Relaxed structures from a DFT study of Mo vacancy in Mo (Im-3m)

They can include metastable forms and reference structures, such as a clean host or a free molecule. Learned potentials proposed many of the starting structures, and made any amorphous part.

A periodic cell (Mo215), relaxed in r2SCAN:
215
Lattice="-9.4532 9.4532 9.4532 9.4532 -9.4532 9.4532 9.4532 9.4532 -9.4532" pbc="T T T"
Mo 7.887 7.887 -7.887
Mo 6.312 6.312 -6.312
Mo 9.453 6.307 -6.307
Mo 6.307 9.453 -6.307
Mo 4.727 4.727 -4.727
Mo 7.88 4.731 -4.731
Mo 11.027 4.731 -4.731
Mo 4.731 7.88 -4.731
Mo 7.88 7.88 -4.726
Mo 4.731 11.027 -4.731
Mo 6.296 3.151 -3.151
Mo 9.453 3.151 -3.151
Mo 12.61 3.151 -3.151
Mo 3.151 6.296 -3.151
Mo 6.302 6.302 -3.157
Mo 9.453 6.302 -3.153
Mo 3.151 9.453 -3.151
Mo 6.302 9.453 -3.153
Mo 3.151 12.61 -3.151
Mo 3.141 3.141 -3.141
Mo 1.566 1.566 -1.566
Mo 4.727 1.573 -1.573
Mo 7.876 1.576 -1.576
Mo 11.03 1.576 -1.576
Mo 14.18 1.573 -1.573
Mo 1.573 4.727 -1.573
Mo 4.722 4.722 -1.573
Mo 7.876 4.727 -1.577
Mo 11.03 4.727 -1.577
Mo 1.576 7.876 -1.576
Mo 4.727 7.876 -1.577
Mo 7.878 7.878 -1.577
Mo 1.576 11.03 -1.576
Mo 4.727 11.03 -1.577
Mo 1.573 14.18 -1.573
Mo 3.113 0 0
Mo 6.292 0 0
Mo 9.453 0 0
Mo 12.615 0 0
Mo 15.793 0 0
Mo 0 3.113 0
Mo 3.146 3.146 0
Mo 6.301 3.151 0
Mo 9.453 3.151 0
Mo 12.606 3.151 0
Mo 0 6.292 0
Mo 3.151 6.301 0
Mo 6.302 6.302 0
Mo 9.453 6.302 0
Mo 0 9.453 0
Mo 3.151 9.453 0
Mo 6.302 9.453 0
Mo 0 12.615 0
Mo 3.151 12.606 0
Mo 0 15.793 0
Mo 1.566 -1.566 1.566
Mo 4.727 -1.573 1.573
Mo 7.876 -1.576 1.576
Mo 11.03 -1.576 1.576
Mo 14.18 -1.573 1.573
Mo -1.566 1.566 1.566
Mo 1.566 1.566 1.566
Mo 4.727 1.573 1.573
Mo 7.876 1.576 1.576
Mo 11.03 1.576 1.576
Mo 14.18 1.573 1.573
Mo -1.573 4.727 1.573
Mo 1.573 4.727 1.573
Mo 4.722 4.722 1.573
Mo 7.876 4.727 1.577
Mo 11.03 4.727 1.577
Mo -1.576 7.876 1.576
Mo 1.576 7.876 1.576
Mo 4.727 7.876 1.577
Mo 7.878 7.878 1.577
Mo -1.576 11.03 1.576
Mo 1.576 11.03 1.576
Mo 4.727 11.03 1.577
Mo -1.573 14.18 1.573
Mo 1.573 14.18 1.573
Mo 3.141 -3.141 3.141
Mo 0 0 3.113
Mo 3.146 0 3.146
Mo -3.141 3.141 3.141
Mo 0 3.146 3.146
Mo 3.141 3.141 3.141
Mo 6.296 -3.151 3.151
Mo 9.453 -3.151 3.151
Mo 12.61 -3.151 3.151
Mo 6.301 0 3.151
Mo 9.453 0 3.151
Mo 12.606 0 3.151
Mo 6.296 3.151 3.151
Mo 9.453 3.151 3.151
Mo 12.61 3.151 3.151
Mo -3.151 6.296 3.151
Mo 0 6.301 3.151
Mo 3.151 6.296 3.151
Mo 6.302 6.302 3.157
Mo 9.453 6.302 3.153
Mo -3.151 9.453 3.151
Mo 0 9.453 3.151
Mo 3.151 9.453 3.151
Mo 6.302 9.453 3.153
Mo -3.151 12.61 3.151
Mo 0 12.606 3.151
Mo 3.151 12.61 3.151
Mo 4.727 -4.727 4.727
Mo 7.88 -4.731 4.731
Mo 11.027 -4.731 4.731
Mo 1.573 -1.573 4.727
Mo 4.722 -1.573 4.722
Mo 7.876 -1.577 4.727
Mo 11.03 -1.577 4.727
Mo -1.573 1.573 4.727
Mo 1.573 1.573 4.727
Mo 4.722 1.573 4.722
Mo 7.876 1.577 4.727
Mo 11.03 1.577 4.727
Mo -4.727 4.727 4.727
Mo -1.573 4.722 4.722
Mo 1.573 4.722 4.722
Mo 4.727 4.727 4.727
Mo 7.88 4.731 4.731
Mo 11.027 4.731 4.731
Mo -4.731 7.88 4.731
Mo -1.577 7.876 4.727
Mo 1.577 7.876 4.727
Mo 4.731 7.88 4.731
Mo 7.88 7.88 4.726
Mo -4.731 11.027 4.731
Mo -1.577 11.03 4.727
Mo 1.577 11.03 4.727
Mo 4.731 11.027 4.731
Mo 6.312 -6.312 6.312
Mo 9.453 -6.307 6.307
Mo 3.151 -3.151 6.296
Mo 6.302 -3.157 6.302
Mo 9.453 -3.153 6.302
Mo 0 0 6.292
Mo 3.151 0 6.301
Mo 6.302 0 6.302
Mo 9.453 0 6.302
Mo -3.151 3.151 6.296
Mo 0 3.151 6.301
Mo 3.151 3.151 6.296
Mo 6.302 3.157 6.302
Mo 9.453 3.153 6.302
Mo -6.312 6.312 6.312
Mo -3.157 6.302 6.302
Mo 0 6.302 6.302
Mo 3.157 6.302 6.302
Mo 6.312 6.312 6.312
Mo 9.453 6.307 6.307
Mo -6.307 9.453 6.307
Mo -3.153 9.453 6.302
Mo 0 9.453 6.302
Mo 3.153 9.453 6.302
Mo 6.307 9.453 6.307
Mo 7.887 -7.887 7.887
Mo 4.731 -4.731 7.88
Mo 7.88 -4.726 7.88
Mo 1.576 -1.576 7.876
Mo 4.727 -1.577 7.876
Mo 7.878 -1.577 7.878
Mo -1.576 1.576 7.876
Mo 1.576 1.576 7.876
Mo 4.727 1.577 7.876
Mo 7.878 1.577 7.878
Mo -4.731 4.731 7.88
Mo -1.577 4.727 7.876
Mo 1.577 4.727 7.876
Mo 4.731 4.731 7.88
Mo 7.88 4.726 7.88
Mo -7.887 7.887 7.887
Mo -4.726 7.88 7.88
Mo -1.577 7.878 7.878
Mo 1.577 7.878 7.878
Mo 4.726 7.88 7.88
Mo 7.887 7.887 7.887
Mo 6.307 -6.307 9.453
Mo 3.151 -3.151 9.453
Mo 6.302 -3.153 9.453
Mo 0 0 9.453
Mo 3.151 0 9.453
Mo 6.302 0 9.453
Mo -3.151 3.151 9.453
Mo 0 3.151 9.453
Mo 3.151 3.151 9.453
Mo 6.302 3.153 9.453
Mo -6.307 6.307 9.453
Mo -3.153 6.302 9.453
Mo 0 6.302 9.453
Mo 3.153 6.302 9.453
Mo 6.307 6.307 9.453
Mo 4.731 -4.731 11.027
Mo 1.576 -1.576 11.03
Mo 4.727 -1.577 11.03
Mo -1.576 1.576 11.03
Mo 1.576 1.576 11.03
Mo 4.727 1.577 11.03
Mo -4.731 4.731 11.027
Mo -1.577 4.727 11.03
Mo 1.577 4.727 11.03
Mo 4.731 4.731 11.027
Mo 3.151 -3.151 12.61
Mo 0 0 12.615
Mo 3.151 0 12.606
Mo -3.151 3.151 12.61
Mo 0 3.151 12.606
Mo 3.151 3.151 12.61
Mo 1.573 -1.573 14.18
Mo -1.573 1.573 14.18
Mo 1.573 1.573 14.18
Mo 0 0 15.793
